Relaxed surfaces of Cu6ZnAl3 (P21/m)

Miller indices refer to the conventional cell with roughly a = 7.1 Å, b = 4.3 Å, c = 9.2 Å, beta = 111.8°. A slab's termination, or an adsorbate's site, needn't be the most stable one. Unless it was free, the lattice is the bulk crystal's, which may come from another functional.

A (101) slab with S added as an adsorbate (Al24Cu48SZn8), relaxed in RPBE with the first 40 atoms held:
81
Lattice="8.5861 0 0 0 13.65 0 0 0 21.6687" pbc="T T F"
Cu 1.073 2.744 5.988
Cu 5.366 2.744 5.988
Cu 1.073 5.484 6.007
Cu 5.366 5.484 6.007
Cu 1.073 8.178 5.951
Cu 5.366 8.178 5.951
Cu 1.073 10.872 6.01
Cu 5.366 10.872 6.01
Cu 1.073 13.584 6.001
Cu 5.366 13.584 6.001
Zn 3.22 1.336 6.141
Zn 7.513 1.336 6.141
Al 3.22 4.08 6.254
Al 7.513 4.08 6.254
Al 3.22 12.188 6.278
Al 7.513 12.188 6.278
Al 3.22 6.905 6.434
Al 7.513 6.905 6.434
Cu 3.22 9.533 6.491
Cu 7.513 9.533 6.491
Al 1.073 9.441 8.137
Al 5.366 9.441 8.137
Zn 1.073 1.381 8.163
Zn 5.366 1.381 8.163
Al 1.073 4.144 8.208
Al 5.366 4.144 8.208
Cu 1.073 6.808 8.23
Cu 5.366 6.808 8.23
Al 1.073 12.278 8.212
Al 5.366 12.278 8.212
Cu 3.22 2.754 8.708
Cu 7.513 2.754 8.708
Cu 3.22 5.454 8.721
Cu 7.513 5.454 8.721
Cu 3.22 13.631 8.708
Cu 7.513 13.631 8.708
Cu 3.22 8.143 8.793
Cu 7.513 8.143 8.793
Cu 3.22 10.925 8.758
Cu 7.513 10.925 8.758
Cu 5.366 0.041 10.335
Cu 1.073 0.025 10.409
Cu 1.073 2.724 10.396
Cu 5.366 2.711 10.436
Cu 5.366 5.417 10.444
Cu 1.073 8.204 10.437
Cu 5.366 8.181 10.435
Cu 1.073 10.934 10.448
Cu 5.366 10.906 10.407
Cu 1.073 5.395 10.461
Al 3.222 4.035 10.934
Al 7.51 4.035 10.934
Al 3.222 9.533 10.928
Al 7.511 9.533 10.928
Cu 3.215 1.353 10.97
Cu 7.518 1.353 10.97
Zn 3.208 6.784 10.982
Zn 7.525 6.784 10.982
Al 3.237 12.401 11.041
Al 7.496 12.401 11.041
Al 5.366 1.247 12.729
Al 1.073 1.395 12.685
Cu 1.073 12.161 12.687
Cu 5.366 12.297 12.684
Al 1.073 4.128 12.916
Al 5.366 4.104 12.911
Al 1.073 9.545 12.856
Al 5.366 9.576 12.864
Cu 3.248 2.742 13.131
Cu 7.485 2.742 13.131
Zn 1.073 6.834 13.109
Zn 5.366 6.833 13.067
Cu 3.254 10.887 13.116
Cu 7.478 10.887 13.116
Cu 3.225 5.437 13.167
Cu 7.508 5.437 13.167
Cu 3.223 8.209 13.154
Cu 7.51 8.209 13.154
Cu 3.201 13.637 13.32
Cu 7.531 13.637 13.32
S 1.073 13.584 14.506

A (101) slab with S added as an adsorbate (Al24Cu48SZn8), relaxed in RPBE with the first 40 atoms held:
81
Lattice="8.5861 0 0 0 13.65 0 0 0 21.6687" pbc="T T F"
Cu 1.073 2.744 5.988
Cu 5.366 2.744 5.988
Cu 1.073 5.484 6.007
Cu 5.366 5.484 6.007
Cu 1.073 8.178 5.951
Cu 5.366 8.178 5.951
Cu 1.073 10.872 6.01
Cu 5.366 10.872 6.01
Cu 1.073 13.584 6.001
Cu 5.366 13.584 6.001
Zn 3.22 1.336 6.141
Zn 7.513 1.336 6.141
Al 3.22 4.08 6.254
Al 7.513 4.08 6.254
Al 3.22 12.188 6.278
Al 7.513 12.188 6.278
Al 3.22 6.905 6.434
Al 7.513 6.905 6.434
Cu 3.22 9.533 6.491
Cu 7.513 9.533 6.491
Al 1.073 9.441 8.137
Al 5.366 9.441 8.137
Zn 1.073 1.381 8.163
Zn 5.366 1.381 8.163
Al 1.073 4.144 8.208
Al 5.366 4.144 8.208
Cu 1.073 6.808 8.23
Cu 5.366 6.808 8.23
Al 1.073 12.278 8.212
Al 5.366 12.278 8.212
Cu 3.22 2.754 8.708
Cu 7.513 2.754 8.708
Cu 3.22 5.454 8.721
Cu 7.513 5.454 8.721
Cu 3.22 13.631 8.708
Cu 7.513 13.631 8.708
Cu 3.22 8.143 8.793
Cu 7.513 8.143 8.793
Cu 3.22 10.925 8.758
Cu 7.513 10.925 8.758
Cu 1.073 0.017 10.344
Cu 5.366 0.041 10.375
Cu 5.366 2.724 10.393
Cu 1.073 5.427 10.418
Cu 5.366 8.193 10.433
Cu 1.073 10.893 10.405
Cu 5.366 10.892 10.389
Cu 1.073 2.724 10.499
Cu 5.366 5.394 10.47
Cu 1.073 8.177 10.457
Al 3.217 9.535 10.949
Al 7.516 9.535 10.949
Cu 3.212 1.373 10.978
Cu 7.52 1.373 10.978
Al 3.22 4.016 10.999
Al 7.512 4.016 10.999
Zn 3.222 6.794 10.976
Zn 7.511 6.794 10.976
Al 3.22 12.371 10.993
Al 7.513 12.371 10.993
Al 1.073 1.146 12.681
Al 5.366 1.286 12.72
Cu 1.073 12.253 12.651
Cu 5.366 12.256 12.653
Al 1.073 4.253 12.924
Al 1.073 9.607 12.894
Al 5.366 9.626 12.886
Al 5.366 4.105 12.959
Zn 1.073 6.882 13.124
Zn 5.366 6.877 13.08
Cu 3.217 10.931 13.14
Cu 7.516 10.931 13.14
Cu 3.25 5.491 13.16
Cu 7.482 5.491 13.16
Cu 3.224 8.246 13.157
Cu 7.508 8.246 13.157
Cu 3.263 13.581 13.177
Cu 7.47 13.581 13.177
Cu 3.233 2.699 13.254
Cu 7.499 2.699 13.254
S 1.073 2.576 14.548
